Relaxed structures: Im-3m Nb(110) on Fm-3m Cu(100)

10 cells of Nb(110) on 12 of Cu(100), with [1-1-1] along [01-3]; the film is strained by +1.0% and −1.3% in the plane and +0.5% along its normal. The learned potential PET-MAD placed the film on the substrate, for up to three pairs of terminations. DFT then relaxed up to 6 Å on each side of the interface, with the rest of the substrate held and the rest of the film rigid, and the same atoms of each slab alone.

The interface (Cu84Nb50), relaxed in r2SCAN+rVV10:
134
Lattice="2.5239 5.0479 0 -12.6197 5.0479 0 0 0 35.84" pbc="T T F"
Cu -5.048 2.523 6.902
Cu -2.524 2.523 6.902
Cu 0 2.523 6.902
Cu -10.096 5.047 6.902
Cu -7.572 5.047 6.902
Cu -5.048 5.047 6.902
Cu -2.524 5.047 6.902
Cu 0 5.047 6.902
Cu 2.524 5.047 6.902
Cu -10.096 7.571 6.902
Cu -7.572 7.571 6.902
Cu -5.048 7.571 6.902
Cu -1.263 1.261 8.62
Cu -8.834 3.784 8.62
Cu -6.311 3.785 8.62
Cu -3.787 3.785 8.62
Cu -1.263 3.784 8.62
Cu 1.261 3.784 8.62
Cu -11.358 6.308 8.62
Cu -8.834 6.308 8.62
Cu -6.311 6.308 8.62
Cu -3.787 6.308 8.62
Cu -1.263 6.308 8.62
Cu -8.834 8.832 8.62
Cu 0.001 0.001 10.397
Cu -5.047 2.525 10.397
Cu -2.523 2.525 10.397
Cu 0.001 2.525 10.397
Cu -10.095 5.049 10.397
Cu -7.571 5.049 10.397
Cu -5.047 5.049 10.397
Cu -2.523 5.049 10.397
Cu 0.001 5.049 10.397
Cu -10.095 7.573 10.397
Cu -7.571 7.573 10.397
Cu -5.047 7.573 10.397
Cu -1.262 1.262 12.151
Cu -8.834 3.786 12.151
Cu -6.31 3.786 12.151
Cu -3.786 3.786 12.151
Cu -1.262 3.786 12.151
Cu 1.262 3.786 12.151
Cu -11.358 6.31 12.151
Cu -8.834 6.31 12.151
Cu -6.31 6.31 12.151
Cu -3.786 6.31 12.151
Cu -1.262 6.31 12.151
Cu -8.834 8.834 12.151
Cu 0.001 -0.001 13.933
Cu -5.035 2.528 13.895
Cu -2.498 2.536 13.923
Cu -10.112 5.041 13.928
Cu -7.585 5.046 13.917
Cu -5.048 5.049 13.909
Cu -2.511 5.05 13.917
Cu 0.016 5.054 13.928
Cu -7.596 7.561 13.928
Cu -5.063 7.567 13.899
Cu 0.011 2.528 13.952
Cu -10.104 7.568 13.955
Cu -6.301 3.761 15.632
Cu -3.794 6.333 15.639
Cu -1.249 1.276 15.727
Cu -8.85 3.746 15.665
Cu -3.771 3.802 15.674
Cu -1.242 3.827 15.716
Cu 1.271 3.825 15.735
Cu -11.368 6.269 15.736
Cu -8.853 6.262 15.715
Cu -6.323 6.29 15.68
Cu -1.247 6.356 15.654
Cu -8.843 8.826 15.732
Cu -7.52 4.914 17.417
Cu -5.04 5.036 17.415
Cu -2.555 5.181 17.408
Cu -5.048 2.56 17.454
Cu -2.503 2.608 17.48
Cu 0.036 2.571 17.472
Cu -10.024 4.926 17.538
Cu -0.075 5.18 17.515
Cu -10.121 7.525 17.46
Cu -7.601 7.483 17.478
Cu -5.057 7.541 17.451
Cu 2.508 5.052 17.625
Nb -0.936 1.613 19.724
Nb -5.873 3.806 19.667
Nb 0.636 4.03 19.706
Nb -2.593 4.087 19.709
Nb -7.745 5.987 19.716
Nb -10.85 6.121 19.681
Nb -4.365 6.27 19.672
Nb -1.323 6.584 19.682
Nb -9.266 8.533 19.728
Nb -6.372 8.512 19.686
Nb 1.189 2.518 22.048
Nb -7.377 3.566 22.039
Nb -4.163 3.99 22.04
Nb -6.091 6.071 22.038
Nb -2.865 6.495 22.041
Nb -2.202 1.916 22.122
Nb -0.907 4.423 22.067
Nb 2.458 5.037 22.062
Nb -9.353 5.625 22.069
Nb -8.038 8.129 22.136
Nb -3.731 1.749 24.377
Nb -0.45 2.254 24.377
Nb -5.75 3.768 24.377
Nb -2.469 4.273 24.377
Nb 0.812 4.778 24.377
Nb -11.05 5.283 24.377
Nb -7.769 5.787 24.377
Nb -4.488 6.292 24.377
Nb -9.788 7.806 24.377
Nb -6.507 8.311 24.377
Nb -2.094 2.003 26.733
Nb 1.188 2.508 26.733
Nb -7.394 3.518 26.733
Nb -4.113 4.022 26.733
Nb -0.832 4.527 26.733
Nb 2.45 5.032 26.733
Nb -9.413 5.537 26.733
Nb -6.132 6.042 26.733
Nb -2.851 6.546 26.733
Nb -8.151 8.061 26.733
Nb -3.742 1.751 28.966
Nb -0.461 2.256 28.966
Nb -5.761 3.77 28.966
Nb -2.48 4.275 28.966
Nb 0.801 4.78 28.966
Nb -11.061 5.285 28.966
Nb -7.78 5.79 28.966
Nb -4.499 6.294 28.966
Nb -9.799 7.809 28.966
Nb -6.518 8.313 28.966

The strained slab of Im-3m Nb(110) alone (Nb50), relaxed in r2SCAN+rVV10:
50
Lattice="2.5239 5.0479 0 -12.6197 5.0479 0 0 0 22.4" pbc="T T F"
Nb -3.732 1.752 6.643
Nb -0.449 2.255 6.644
Nb -5.75 3.771 6.645
Nb -2.47 4.276 6.645
Nb 0.812 4.779 6.646
Nb -11.051 5.287 6.645
Nb -7.77 5.791 6.644
Nb -4.488 6.296 6.644
Nb -9.788 7.81 6.644
Nb -6.507 8.314 6.644
Nb -2.089 2.004 8.867
Nb 1.192 2.509 8.868
Nb -7.39 3.519 8.868
Nb -4.108 4.024 8.868
Nb -0.827 4.528 8.867
Nb 2.454 5.033 8.869
Nb -9.409 5.538 8.867
Nb -6.128 6.043 8.868
Nb -2.847 6.548 8.867
Nb -8.147 8.062 8.867
Nb -3.724 1.752 11.2
Nb -0.443 2.257 11.2
Nb -5.743 3.771 11.2
Nb -2.462 4.276 11.2
Nb 0.819 4.781 11.2
Nb -11.043 5.285 11.2
Nb -7.762 5.79 11.2
Nb -4.481 6.295 11.2
Nb -9.781 7.809 11.2
Nb -6.5 8.314 11.2
Nb -2.087 2.006 13.556
Nb 1.194 2.511 13.556
Nb -7.387 3.521 13.556
Nb -4.106 4.025 13.556
Nb -0.825 4.53 13.556
Nb 2.456 5.035 13.556
Nb -9.406 5.54 13.556
Nb -6.125 6.045 13.556
Nb -2.844 6.549 13.556
Nb -8.144 8.064 13.556
Nb -3.735 1.754 15.789
Nb -0.454 2.259 15.789
Nb -5.754 3.773 15.789
Nb -2.473 4.278 15.789
Nb 0.808 4.783 15.789
Nb -11.055 5.288 15.789
Nb -7.773 5.792 15.789
Nb -4.492 6.297 15.789
Nb -9.793 7.812 15.789
Nb -6.512 8.316 15.789
